Relaxed structures from a DFT study of O3 adsorbed on bare TiN(100)

They can include metastable forms and reference structures, such as a clean host or a free molecule. Learned potentials proposed many of the starting structures, and made any amorphous part.

A slab (N52O3Ti52), relaxed in r2SCAN+rVV10 with the first 52 atoms held:
107
Lattice="10.77 0 0 0 10.77 0 0 0 23" pbc="T T F"
N 0 0 5
Ti 2.071 0.414 5
N 4.142 0.828 5
Ti 6.213 1.243 5
N 8.285 1.657 5
Ti 10.356 2.071 5
N 1.657 2.485 5
Ti 3.728 2.9 5
N 5.799 3.314 5
Ti 7.87 3.728 5
N 9.941 4.142 5
Ti 1.243 4.557 5
N 3.314 4.971 5
Ti 5.385 5.385 5
N 7.456 5.799 5
Ti 9.527 6.213 5
N 0.828 6.628 5
Ti 2.9 7.042 5
N 4.971 7.456 5
Ti 7.042 7.87 5
N 9.113 8.285 5
Ti 0.414 8.699 5
N 2.485 9.113 5
Ti 4.557 9.527 5
N 6.628 9.941 5
Ti 8.699 10.356 5
Ti 0 0 7.112
N 2.071 0.414 7.112
Ti 4.142 0.828 7.112
N 6.213 1.243 7.112
Ti 8.285 1.657 7.112
N 10.356 2.071 7.112
Ti 1.657 2.485 7.112
N 3.728 2.9 7.112
Ti 5.799 3.314 7.112
N 7.87 3.728 7.112
Ti 9.941 4.142 7.112
N 1.243 4.557 7.112
Ti 3.314 4.971 7.112
N 5.385 5.385 7.112
Ti 7.456 5.799 7.112
N 9.527 6.213 7.112
Ti 0.828 6.628 7.112
N 2.9 7.042 7.112
Ti 4.971 7.456 7.112
N 7.042 7.87 7.112
Ti 9.113 8.285 7.112
N 0.414 8.699 7.112
Ti 2.485 9.113 7.112
N 4.557 9.527 7.112
Ti 6.628 9.941 7.112
N 8.699 10.356 7.112
Ti 2.073 0.41 9.224
N 4.143 0.826 9.238
Ti 6.215 1.243 9.226
N 8.287 1.653 9.24
Ti 10.356 2.071 9.219
N 1.654 2.49 9.24
Ti 3.726 2.898 9.225
N 5.798 3.316 9.238
Ti 7.868 3.732 9.223
N 9.94 4.147 9.24
Ti 1.238 4.582 9.225
N 3.31 4.972 9.243
Ti 5.377 5.386 9.222
N 7.459 5.801 9.24
Ti 9.547 6.241 9.218
Ti 2.871 7.037 9.219
N 4.971 7.456 9.244
Ti 7.074 7.875 9.222
Ti 0.391 8.666 9.227
N 2.481 9.11 9.242
Ti 4.564 9.526 9.222
N 6.631 9.939 9.242
Ti 8.703 10.332 9.221
N 0.001 10.763 9.242
N 0.829 6.627 9.265
N 9.112 8.285 9.265
Ti 0 0.005 11.229
Ti 4.141 0.825 11.231
Ti 8.287 1.665 11.227
Ti 1.653 2.48 11.229
Ti 5.799 3.315 11.231
Ti 9.94 4.136 11.227
Ti 3.308 4.977 11.235
Ti 7.449 5.796 11.227
Ti 4.974 7.457 11.226
Ti 2.491 9.113 11.229
Ti 6.634 9.938 11.235
N 9.508 6.183 11.286
N 0.431 8.726 11.297
N 8.698 10.368 11.349
N 2.074 0.415 11.376
N 6.214 1.243 11.378
N 10.355 2.07 11.377
N 3.726 2.898 11.377
N 7.866 3.727 11.377
N 1.24 4.548 11.371
N 5.379 5.385 11.376
N 2.91 7.046 11.351
N 7.037 7.865 11.371
N 4.561 9.526 11.376
Ti 0.813 6.634 11.508
Ti 9.125 8.274 11.508
O 0.605 6.846 13.365
O 9.399 8.163 13.365
O 10.654 7.904 13.998

A slab (N52O3Ti52), relaxed in r2SCAN+rVV10 with the first 52 atoms held:
107
Lattice="10.77 0 0 0 10.77 0 0 0 23" pbc="T T F"
N 0 0 5
Ti 2.071 0.414 5
N 4.142 0.828 5
Ti 6.213 1.243 5
N 8.285 1.657 5
Ti 10.356 2.071 5
N 1.657 2.485 5
Ti 3.728 2.9 5
N 5.799 3.314 5
Ti 7.87 3.728 5
N 9.941 4.142 5
Ti 1.243 4.557 5
N 3.314 4.971 5
Ti 5.385 5.385 5
N 7.456 5.799 5
Ti 9.527 6.213 5
N 0.828 6.628 5
Ti 2.9 7.042 5
N 4.971 7.456 5
Ti 7.042 7.87 5
N 9.113 8.285 5
Ti 0.414 8.699 5
N 2.485 9.113 5
Ti 4.557 9.527 5
N 6.628 9.941 5
Ti 8.699 10.356 5
Ti 0 0 7.112
N 2.071 0.414 7.112
Ti 4.142 0.828 7.112
N 6.213 1.243 7.112
Ti 8.285 1.657 7.112
N 10.356 2.071 7.112
Ti 1.657 2.485 7.112
N 3.728 2.9 7.112
Ti 5.799 3.314 7.112
N 7.87 3.728 7.112
Ti 9.941 4.142 7.112
N 1.243 4.557 7.112
Ti 3.314 4.971 7.112
N 5.385 5.385 7.112
Ti 7.456 5.799 7.112
N 9.527 6.213 7.112
Ti 0.828 6.628 7.112
N 2.9 7.042 7.112
Ti 4.971 7.456 7.112
N 7.042 7.87 7.112
Ti 9.113 8.285 7.112
N 0.414 8.699 7.112
Ti 2.485 9.113 7.112
N 4.557 9.527 7.112
Ti 6.628 9.941 7.112
N 8.699 10.356 7.112
Ti 2.021 0.405 9.222
Ti 6.274 1.2 9.234
N 8.287 1.648 9.229
Ti 10.323 2.014 9.241
Ti 3.739 2.902 9.219
N 5.804 3.304 9.249
Ti 7.877 3.674 9.214
N 9.943 4.132 9.249
Ti 1.249 4.547 9.218
N 3.314 4.969 9.235
Ti 5.383 5.396 9.217
N 7.458 5.801 9.249
Ti 9.528 6.214 9.213
N 0.824 6.636 9.243
Ti 2.896 7.04 9.224
N 4.972 7.461 9.24
Ti 7.03 7.934 9.216
Ti 0.397 8.747 9.217
N 2.489 9.116 9.247
Ti 4.593 9.536 9.223
N 6.637 9.947 9.213
N 10.759 10.768 9.213
N 4.146 0.83 9.255
N 1.65 2.479 9.25
N 9.107 8.296 9.262
Ti 8.694 10.395 9.313
Ti 4.149 0.832 11.236
Ti 1.658 2.487 11.236
Ti 5.792 3.323 11.235
Ti 9.946 4.153 11.235
Ti 3.313 4.971 11.231
Ti 7.456 5.798 11.229
Ti 0.832 6.617 11.23
Ti 4.968 7.451 11.233
Ti 9.115 8.277 11.248
Ti 2.478 9.108 11.233
N 2.103 0.415 11.32
N 6.169 1.264 11.329
N 10.39 2.109 11.328
N 7.864 3.764 11.311
N 7.042 7.841 11.324
N 0.421 8.668 11.328
N 4.523 9.522 11.318
N 8.708 10.31 11.348
N 3.732 2.896 11.364
N 1.245 4.553 11.367
N 5.389 5.389 11.37
N 9.524 6.212 11.369
N 2.896 7.043 11.37
Ti 8.276 1.701 11.815
Ti 6.606 9.908 11.844
Ti 0.031 10.749 11.845
O 8.24 1.854 13.428
O 6.501 9.794 13.459
O 0.167 10.697 13.46

A slab (N52O3Ti52), relaxed in rev-vdW-DF2 with the first 52 atoms held:
107
Lattice="10.7851 0 0 0 10.7851 0 0 0 23.0322" pbc="T T F"
N 0 0 5.007
Ti 2.074 0.415 5.007
N 4.148 0.829 5.007
Ti 6.222 1.245 5.007
N 8.297 1.659 5.007
Ti 10.37 2.074 5.007
N 1.659 2.489 5.007
Ti 3.733 2.904 5.007
N 5.807 3.319 5.007
Ti 7.881 3.733 5.007
N 9.955 4.148 5.007
Ti 1.245 4.563 5.007
N 3.319 4.978 5.007
Ti 5.393 5.393 5.007
N 7.466 5.807 5.007
Ti 9.54 6.222 5.007
N 0.829 6.637 5.007
Ti 2.904 7.052 5.007
N 4.978 7.466 5.007
Ti 7.052 7.881 5.007
N 9.126 8.297 5.007
Ti 0.415 8.711 5.007
N 2.489 9.126 5.007
Ti 4.563 9.54 5.007
N 6.637 9.955 5.007
Ti 8.711 10.37 5.007
Ti 0 0 7.122
N 2.074 0.415 7.122
Ti 4.148 0.829 7.122
N 6.222 1.245 7.122
Ti 8.297 1.659 7.122
N 10.37 2.074 7.122
Ti 1.659 2.489 7.122
N 3.733 2.904 7.122
Ti 5.807 3.319 7.122
N 7.881 3.733 7.122
Ti 9.955 4.148 7.122
N 1.245 4.563 7.122
Ti 3.319 4.978 7.122
N 5.393 5.393 7.122
Ti 7.466 5.807 7.122
N 9.54 6.222 7.122
Ti 0.829 6.637 7.122
N 2.904 7.052 7.122
Ti 4.978 7.466 7.122
N 7.052 7.881 7.122
Ti 9.126 8.297 7.122
N 0.415 8.711 7.122
Ti 2.489 9.126 7.122
N 4.563 9.54 7.122
Ti 6.637 9.955 7.122
N 8.711 10.37 7.122
Ti 2.076 0.411 9.231
Ti 6.223 1.245 9.233
Ti 10.37 2.074 9.226
Ti 3.731 2.902 9.233
Ti 7.879 3.737 9.23
Ti 1.239 4.589 9.233
Ti 5.385 5.393 9.23
Ti 9.561 6.25 9.231
Ti 2.875 7.047 9.229
Ti 7.083 7.887 9.231
Ti 0.391 8.678 9.239
Ti 4.57 9.54 9.23
Ti 8.715 10.346 9.23
N 4.148 0.828 9.251
N 8.298 1.655 9.253
N 1.657 2.493 9.253
N 5.806 3.32 9.251
N 9.954 4.153 9.253
N 3.315 4.979 9.256
N 7.469 5.809 9.253
N 0.83 6.636 9.279
N 4.978 7.467 9.256
N 9.125 8.296 9.278
N 2.484 9.123 9.254
N 6.641 9.953 9.256
N 0.001 10.778 9.254
Ti 0.002 0.006 11.242
Ti 4.147 0.827 11.244
Ti 8.299 1.665 11.241
Ti 1.656 2.484 11.242
Ti 5.807 3.319 11.244
Ti 9.953 4.141 11.241
Ti 3.315 4.982 11.249
Ti 7.459 5.803 11.241
Ti 4.98 7.467 11.239
Ti 2.495 9.127 11.242
Ti 6.641 9.953 11.249
N 9.52 6.19 11.308
N 0.434 8.741 11.315
N 2.077 0.416 11.389
N 6.223 1.245 11.392
N 10.369 2.073 11.389
N 3.732 2.902 11.391
N 7.877 3.731 11.39
N 1.242 4.553 11.382
N 5.386 5.392 11.389
N 2.915 7.056 11.365
N 7.045 7.875 11.383
N 4.568 9.54 11.39
N 8.71 10.384 11.364
Ti 0.815 6.642 11.519
Ti 9.137 8.285 11.519
O 0.624 6.849 13.383
O 9.398 8.187 13.384
O 10.622 7.845 14.07

A slab (N52O3Ti52), relaxed in vdW-DF2 with the first 52 atoms held:
107
Lattice="11.0371 0 0 0 11.0371 0 0 0 23.5704" pbc="T T F"
N 0 0 5.124
Ti 2.122 0.424 5.124
N 4.245 0.849 5.124
Ti 6.367 1.274 5.124
N 8.491 1.698 5.124
Ti 10.613 2.122 5.124
N 1.698 2.547 5.124
Ti 3.821 2.972 5.124
N 5.943 3.396 5.124
Ti 8.065 3.821 5.124
N 10.188 4.245 5.124
Ti 1.274 4.67 5.124
N 3.396 5.094 5.124
Ti 5.519 5.519 5.124
N 7.641 5.943 5.124
Ti 9.763 6.367 5.124
N 0.849 6.792 5.124
Ti 2.972 7.217 5.124
N 5.094 7.641 5.124
Ti 7.217 8.065 5.124
N 9.339 8.491 5.124
Ti 0.424 8.915 5.124
N 2.547 9.339 5.124
Ti 4.67 9.763 5.124
N 6.792 10.188 5.124
Ti 8.915 10.613 5.124
Ti 0 0 7.288
N 2.122 0.424 7.288
Ti 4.245 0.849 7.288
N 6.367 1.274 7.288
Ti 8.491 1.698 7.288
N 10.613 2.122 7.288
Ti 1.698 2.547 7.288
N 3.821 2.972 7.288
Ti 5.943 3.396 7.288
N 8.065 3.821 7.288
Ti 10.188 4.245 7.288
N 1.274 4.67 7.288
Ti 3.396 5.094 7.288
N 5.519 5.519 7.288
Ti 7.641 5.943 7.288
N 9.763 6.367 7.288
Ti 0.849 6.792 7.288
N 2.972 7.217 7.288
Ti 5.094 7.641 7.288
N 7.217 8.065 7.288
Ti 9.339 8.491 7.288
N 0.424 8.915 7.288
Ti 2.547 9.339 7.288
N 4.67 9.763 7.288
Ti 6.792 10.188 7.288
N 8.915 10.613 7.288
Ti 2.125 0.425 9.438
Ti 6.372 1.256 9.432
Ti 10.615 2.141 9.43
Ti 3.806 2.979 9.434
Ti 8.06 3.836 9.423
Ti 5.468 5.527 9.423
N 0.841 6.797 9.422
Ti 7.285 8.073 9.449
N 9.348 8.484 9.434
Ti 4.68 9.756 9.443
Ti 8.932 10.555 9.436
N 11.036 0.003 9.473
N 4.245 0.845 9.473
N 8.496 1.695 9.473
N 1.689 2.556 9.485
N 5.95 3.387 9.468
N 10.184 4.266 9.496
Ti 1.292 4.747 9.525
N 3.397 5.09 9.531
N 7.632 5.945 9.477
Ti 9.821 6.433 9.532
Ti 2.892 7.179 9.523
N 5.089 7.646 9.493
Ti 0.382 8.843 9.512
N 2.533 9.336 9.498
N 6.802 10.183 9.472
Ti 10.992 0.015 11.499
Ti 4.271 0.833 11.505
Ti 8.494 1.707 11.499
Ti 1.643 2.501 11.511
Ti 6.018 3.324 11.496
Ti 10.14 4.28 11.515
Ti 7.61 5.94 11.498
Ti 5.092 7.733 11.512
Ti 2.466 9.371 11.516
Ti 6.843 10.204 11.507
N 2.131 0.428 11.64
N 6.391 1.255 11.642
N 10.609 2.119 11.632
N 3.855 2.925 11.627
N 8.061 3.811 11.635
N 1.191 4.563 11.612
N 5.544 5.494 11.621
N 9.62 6.292 11.572
N 3.039 7.34 11.61
N 7.203 8.06 11.598
N 0.445 9.072 11.58
N 4.698 9.764 11.631
N 8.922 10.627 11.595
Ti 3.623 4.928 11.812
Ti 9.374 8.454 12.159
Ti 1.53 6.316 12.838
O 3.035 5.333 13.494
O 9.215 8.573 13.797
O 0.649 6.825 14.147

A slab (N52O3Ti52), relaxed in rev-vdW-DF2 with the first 52 atoms held:
107
Lattice="10.7851 0 0 0 10.7851 0 0 0 23.0322" pbc="T T F"
N 0 0 5.007
Ti 2.074 0.415 5.007
N 4.148 0.829 5.007
Ti 6.222 1.245 5.007
N 8.297 1.659 5.007
Ti 10.37 2.074 5.007
N 1.659 2.489 5.007
Ti 3.733 2.904 5.007
N 5.807 3.319 5.007
Ti 7.881 3.733 5.007
N 9.955 4.148 5.007
Ti 1.245 4.563 5.007
N 3.319 4.978 5.007
Ti 5.393 5.393 5.007
N 7.466 5.807 5.007
Ti 9.54 6.222 5.007
N 0.829 6.637 5.007
Ti 2.904 7.052 5.007
N 4.978 7.466 5.007
Ti 7.052 7.881 5.007
N 9.126 8.297 5.007
Ti 0.415 8.711 5.007
N 2.489 9.126 5.007
Ti 4.563 9.54 5.007
N 6.637 9.955 5.007
Ti 8.711 10.37 5.007
Ti 0 0 7.122
N 2.074 0.415 7.122
Ti 4.148 0.829 7.122
N 6.222 1.245 7.122
Ti 8.297 1.659 7.122
N 10.37 2.074 7.122
Ti 1.659 2.489 7.122
N 3.733 2.904 7.122
Ti 5.807 3.319 7.122
N 7.881 3.733 7.122
Ti 9.955 4.148 7.122
N 1.245 4.563 7.122
Ti 3.319 4.978 7.122
N 5.393 5.393 7.122
Ti 7.466 5.807 7.122
N 9.54 6.222 7.122
Ti 0.829 6.637 7.122
N 2.904 7.052 7.122
Ti 4.978 7.466 7.122
N 7.052 7.881 7.122
Ti 9.126 8.297 7.122
N 0.415 8.711 7.122
Ti 2.489 9.126 7.122
N 4.563 9.54 7.122
Ti 6.637 9.955 7.122
N 8.711 10.37 7.122
Ti 2.025 0.405 9.228
Ti 6.281 1.203 9.242
N 8.299 1.651 9.246
Ti 10.339 2.018 9.247
Ti 3.743 2.907 9.226
Ti 7.889 3.681 9.223
Ti 1.25 4.555 9.226
N 3.319 4.976 9.248
Ti 5.39 5.403 9.225
Ti 9.542 6.223 9.222
Ti 2.9 7.049 9.232
Ti 7.04 7.943 9.225
Ti 0.398 8.759 9.225
Ti 4.6 9.55 9.23
N 6.646 9.961 9.229
N 10.774 10.784 9.229
N 4.151 0.831 9.266
N 1.652 2.483 9.263
N 5.812 3.309 9.262
N 9.957 4.138 9.262
N 7.468 5.809 9.26
N 0.825 6.646 9.255
N 4.979 7.471 9.254
N 9.121 8.307 9.274
N 2.493 9.129 9.26
Ti 8.706 10.409 9.314
Ti 4.155 0.833 11.248
Ti 1.659 2.49 11.249
Ti 5.801 3.326 11.248
Ti 9.961 4.156 11.249
Ti 3.318 4.978 11.244
Ti 7.467 5.807 11.241
Ti 0.832 6.63 11.243
Ti 4.975 7.462 11.246
Ti 2.484 9.122 11.246
N 2.105 0.416 11.335
N 6.178 1.266 11.347
N 10.405 2.112 11.347
N 7.876 3.77 11.325
N 7.052 7.854 11.34
Ti 9.125 8.295 11.262
N 0.421 8.681 11.342
N 4.53 9.536 11.333
N 3.737 2.901 11.377
N 1.247 4.559 11.38
N 5.397 5.396 11.383
N 9.537 6.221 11.382
N 2.9 7.053 11.383
N 8.721 10.324 11.365
Ti 8.288 1.703 11.827
Ti 6.614 9.922 11.858
Ti 0.033 10.763 11.859
O 8.252 1.867 13.451
O 6.506 9.806 13.484
O 0.176 10.706 13.486

A slab (N52O3Ti52), relaxed in vdW-DF2 with the first 52 atoms held:
107
Lattice="11.0371 0 0 0 11.0371 0 0 0 23.5704" pbc="T T F"
N 0 0 5.124
Ti 2.122 0.424 5.124
N 4.245 0.849 5.124
Ti 6.367 1.274 5.124
N 8.491 1.698 5.124
Ti 10.613 2.122 5.124
N 1.698 2.547 5.124
Ti 3.821 2.972 5.124
N 5.943 3.396 5.124
Ti 8.065 3.821 5.124
N 10.188 4.245 5.124
Ti 1.274 4.67 5.124
N 3.396 5.094 5.124
Ti 5.519 5.519 5.124
N 7.641 5.943 5.124
Ti 9.763 6.367 5.124
N 0.849 6.792 5.124
Ti 2.972 7.217 5.124
N 5.094 7.641 5.124
Ti 7.217 8.065 5.124
N 9.339 8.491 5.124
Ti 0.424 8.915 5.124
N 2.547 9.339 5.124
Ti 4.67 9.763 5.124
N 6.792 10.188 5.124
Ti 8.915 10.613 5.124
Ti 0 0 7.288
N 2.122 0.424 7.288
Ti 4.245 0.849 7.288
N 6.367 1.274 7.288
Ti 8.491 1.698 7.288
N 10.613 2.122 7.288
Ti 1.698 2.547 7.288
N 3.821 2.972 7.288
Ti 5.943 3.396 7.288
N 8.065 3.821 7.288
Ti 10.188 4.245 7.288
N 1.274 4.67 7.288
Ti 3.396 5.094 7.288
N 5.519 5.519 7.288
Ti 7.641 5.943 7.288
N 9.763 6.367 7.288
Ti 0.849 6.792 7.288
N 2.972 7.217 7.288
Ti 5.094 7.641 7.288
N 7.217 8.065 7.288
Ti 9.339 8.491 7.288
N 0.424 8.915 7.288
Ti 2.547 9.339 7.288
N 4.67 9.763 7.288
Ti 6.792 10.188 7.288
N 8.915 10.613 7.288
N 8.493 1.687 9.449
Ti 3.833 2.971 9.445
Ti 8.075 3.756 9.448
Ti 1.279 4.656 9.443
Ti 5.518 5.532 9.441
Ti 9.763 6.371 9.441
Ti 2.966 7.216 9.448
N 6.806 10.195 9.43
N 11.022 11.036 9.43
Ti 2.064 0.414 9.458
N 4.25 0.851 9.495
Ti 6.441 1.22 9.475
Ti 10.573 2.051 9.482
N 1.69 2.539 9.49
N 5.948 3.386 9.488
N 10.189 4.235 9.488
N 3.397 5.092 9.474
N 7.644 5.945 9.489
N 0.843 6.8 9.483
N 5.096 7.647 9.478
Ti 7.204 8.146 9.452
N 9.334 8.503 9.506
Ti 0.402 8.978 9.451
N 2.55 9.343 9.486
Ti 4.713 9.776 9.459
Ti 8.909 10.66 9.593
Ti 4.258 0.853 11.515
Ti 1.692 2.546 11.516
Ti 5.93 3.405 11.513
Ti 10.197 4.26 11.514
Ti 3.394 5.094 11.511
Ti 7.638 5.939 11.507
Ti 0.857 6.785 11.511
Ti 5.092 7.633 11.511
Ti 9.343 8.472 11.534
Ti 2.541 9.335 11.512
N 2.151 0.423 11.599
N 6.322 1.297 11.616
N 10.647 2.162 11.615
N 3.824 2.968 11.633
N 8.06 3.855 11.587
N 1.277 4.667 11.635
N 5.522 5.521 11.637
N 9.76 6.365 11.641
N 2.968 7.218 11.637
N 7.215 8.037 11.605
N 0.434 8.885 11.608
N 4.641 9.758 11.596
N 8.925 10.568 11.637
Ti 8.477 1.767 12.161
Ti 6.767 10.144 12.188
Ti 0.038 11.007 12.19
O 8.444 1.921 13.802
O 6.671 10.037 13.833
O 0.165 10.952 13.835
